Relaxed surfaces of SrCdSn2O6 (P-1)

Miller indices refer to the conventional cell with roughly a = 5.5 Å, b = 9.6 Å, c = 6.1 Å, alpha = 121.5°, beta = 90.0°, gamma = 90.0°. A slab's termination, or an adsorbate's site, needn't be the most stable one. Unless it was free, the lattice is the bulk crystal's, which may come from another functional.

A (001) slab (4 Cd, 24 O, 8 Sn and 4 Sr atoms), relaxed in r2SCAN:
40
Lattice="5.5377 0 0 -0.0477 9.632 0 0 0 24.769" pbc="T T F"
Sr 4 5.629 7.661
Cd 1.36 0.632 8.423
O 4.782 0.803 8.524
O 2.394 8.434 8.516
O 2.296 2.538 8.643
O 5.228 7.364 8.568
O 4.989 3.805 8.653
O 1.912 5.538 8.654
Sn 4.136 8.752 9.554
Sn 1.207 3.958 9.714
Sn 4.03 2.349 9.764
Sn 1.334 7.139 9.835
O 3.427 0.627 10.787
O 3.174 7.296 10.82
O 0.315 8.673 10.796
O 0.164 2.645 10.898
O 2.859 3.672 11.001
O 0.62 5.531 11.013
Cd 4.074 5.377 11.753
Sr 1.385 0.989 12.012
Sr 4.105 8.643 12.757
Cd 1.416 4.255 13.016
O 4.87 4.101 13.756
O 2.631 5.96 13.768
O 2.316 2.336 13.949
O 5.326 6.987 13.871
O 5.175 0.959 13.973
O 2.063 9.005 13.982
Sn 4.156 2.493 14.934
Sn 1.46 7.283 15.005
Sn 4.283 5.674 15.055
Sn 1.354 0.88 15.215
O 3.578 4.094 16.115
O 0.501 5.827 16.116
O 3.194 7.094 16.126
O 0.262 2.268 16.201
O 0.708 8.829 16.245
O 3.096 1.198 16.253
Cd 4.13 9 16.346
Sr 1.49 4.003 17.108
